Relaxed structures: Fm-3m TiN(100) on R-3m AgScO2(01-12)

5 cells of TiN(100) on 2 of AgScO2(01-12), with [031] along [2-1-10]; the film is strained by −3.5% and −4.4% in the plane and +1.5% along its normal. The learned potential PET-MAD placed the film on the substrate, for up to three pairs of terminations. DFT then relaxed up to 6 Å on each side of the interface, with the rest of the substrate held and the rest of the film rigid, and the same atoms of each slab alone.

The interface (14 Ag, 30 N, 28 O, 14 Sc and 30 Ti atoms), relaxed in r2SCAN+rVV10:
116
Lattice="6.3988 0 0 0 6.4604 0 0 0 43.2" pbc="T T F"
O 3.198 3.623 6.64
O 6.398 3.623 6.64
Ag 3.199 1.649 7.22
Ag 6.398 1.649 7.22
Sc 1.601 4.682 7.23
Sc 4.8 4.682 7.23
O 0 6.079 7.665
O 3.2 6.079 7.665
O 1.6 4.469 9.244
O 4.8 4.469 9.244
Sc 0 5.757 9.749
Sc 3.199 5.757 9.749
Ag 1.601 2.486 9.826
Ag 4.8 2.486 9.826
O 1.601 0.5 10.361
O 4.8 0.5 10.361
O 0 5.272 11.82
O 3.199 5.272 11.82
Sc 1.6 0.061 12.411
Sc 4.799 0.061 12.411
Ag 0 3.292 12.411
Ag 3.199 3.292 12.411
O 0 1.311 13.002
O 3.199 1.311 13.002
O 1.6 6.064 14.475
O 4.799 6.064 14.475
Sc 0 0.854 15.066
Sc 3.199 0.854 15.066
Ag 1.6 4.084 15.066
Ag 4.799 4.084 15.066
O 1.6 2.103 15.657
O 4.799 2.103 15.657
O 0 0.396 17.13
O 3.199 0.396 17.13
Sc 1.6 1.646 17.721
Sc 4.799 1.646 17.721
Ag 0 4.876 17.721
Ag 3.199 4.876 17.721
O 0 2.896 18.312
O 3.199 2.896 18.312
O 1.592 1.233 19.774
O 4.811 1.203 19.785
Sc 3.212 2.429 20.381
Sc 6.392 2.457 20.363
Ag 1.616 5.725 20.371
Ag 4.795 5.676 20.404
O 1.609 3.734 20.91
O 4.798 3.682 20.998
O 3.15 2.02 22.404
O 0.072 2.093 22.456
Ag 0.025 0.067 22.851
Sc 1.593 3.441 22.896
Sc 4.8 3.195 23.047
Ag 3.23 6.405 22.983
O 6.279 4.588 23.551
O 3.214 4.306 23.693
N 5.21 3.058 25.531
N 2.645 1.807 25.647
Ti 5.9 5.007 25.564
N 0.109 0.498 25.666
Ti 3.299 3.787 25.724
N 1.382 4.377 25.808
N 3.971 5.691 25.796
Ti 4.568 1.131 25.853
Ti 0.738 2.418 25.903
Ti 2.017 6.334 25.88
N 4.586 1.162 27.848
N 5.87 5.027 27.829
Ti 0.093 0.48 27.909
Ti 2.673 1.822 27.9
N 0.739 2.444 27.874
Ti 5.214 3.117 27.897
N 3.3 3.748 27.855
Ti 1.385 4.389 27.923
Ti 3.958 5.669 27.921
N 2.029 6.332 27.876
Ti 4.587 1.16 29.97
N 2.666 1.809 30.05
Ti 0.745 2.459 29.969
N 5.228 3.101 30.04
Ti 3.31 3.75 29.987
Ti 5.864 5.036 30.009
Ti 2.028 6.327 29.979
N 0.106 0.515 30.051
N 1.387 4.393 30.063
N 3.947 5.683 30.058
Ti 0.107 0.517 32.191
N 4.588 1.163 32.162
Ti 2.667 1.809 32.191
N 0.748 2.455 32.162
Ti 5.226 3.101 32.191
N 3.308 3.747 32.162
Ti 1.387 4.394 32.191
N 5.867 5.039 32.162
Ti 3.947 5.686 32.191
N 2.028 6.331 32.162
N 0.106 0.515 34.318
Ti 4.583 1.161 34.298
N 2.665 1.807 34.318
Ti 0.744 2.453 34.298
N 5.225 3.099 34.318
Ti 3.303 3.745 34.298
N 1.386 4.391 34.318
Ti 5.863 5.037 34.298
N 3.945 5.683 34.318
Ti 2.024 6.329 34.298
Ti 0.106 0.515 36.337
Ti 2.666 1.807 36.337
Ti 5.225 3.099 36.337
Ti 1.386 4.391 36.337
Ti 3.946 5.683 36.337
N 4.586 1.163 36.565
N 0.747 2.455 36.565
N 3.307 3.747 36.565
N 5.866 5.039 36.565
N 2.027 6.331 36.565

The strained slab of Fm-3m TiN(100) alone (30 N and 30 Ti atoms), relaxed in r2SCAN+rVV10:
60
Lattice="6.3988 0 0 0 6.4604 0 0 0 24" pbc="T T F"
N 0.115 0.556 6.554
N 2.674 1.848 6.554
N 5.234 3.14 6.554
N 1.394 4.432 6.554
N 3.954 5.724 6.554
Ti 4.594 1.202 6.766
Ti 0.755 2.494 6.766
Ti 3.314 3.786 6.766
Ti 5.873 5.078 6.766
Ti 2.034 6.37 6.766
Ti 0.115 0.556 8.819
N 4.594 1.202 8.758
Ti 2.674 1.848 8.819
N 0.755 2.494 8.758
Ti 5.234 3.14 8.819
N 3.314 3.786 8.758
Ti 1.394 4.432 8.819
N 5.873 5.078 8.758
Ti 3.954 5.724 8.819
N 2.034 6.37 8.758
Ti 4.594 1.202 10.863
Ti 0.755 2.494 10.863
Ti 3.314 3.786 10.863
Ti 5.874 5.079 10.863
Ti 2.034 6.371 10.863
N 0.115 0.556 10.957
N 2.674 1.848 10.957
N 5.234 3.14 10.957
N 1.395 4.433 10.957
N 3.954 5.725 10.957
Ti 0.114 0.557 13.089
N 4.595 1.202 13.06
Ti 2.674 1.849 13.089
N 0.756 2.494 13.06
Ti 5.234 3.141 13.089
N 3.315 3.786 13.06
Ti 1.394 4.433 13.089
N 5.875 5.078 13.06
Ti 3.954 5.725 13.089
N 2.035 6.37 13.06
N 0.113 0.555 15.216
Ti 4.59 1.2 15.196
N 2.672 1.847 15.216
Ti 0.751 2.493 15.196
N 5.232 3.139 15.216
Ti 3.311 3.785 15.196
N 1.393 4.431 15.216
Ti 5.87 5.077 15.196
N 3.952 5.723 15.216
Ti 2.031 6.369 15.196
Ti 0.114 0.555 17.235
Ti 2.673 1.847 17.235
Ti 5.233 3.139 17.235
Ti 1.393 4.431 17.235
Ti 3.953 5.723 17.235
N 4.594 1.202 17.463
N 0.754 2.495 17.463
N 3.314 3.787 17.463
N 5.873 5.079 17.463
N 2.034 6.371 17.463
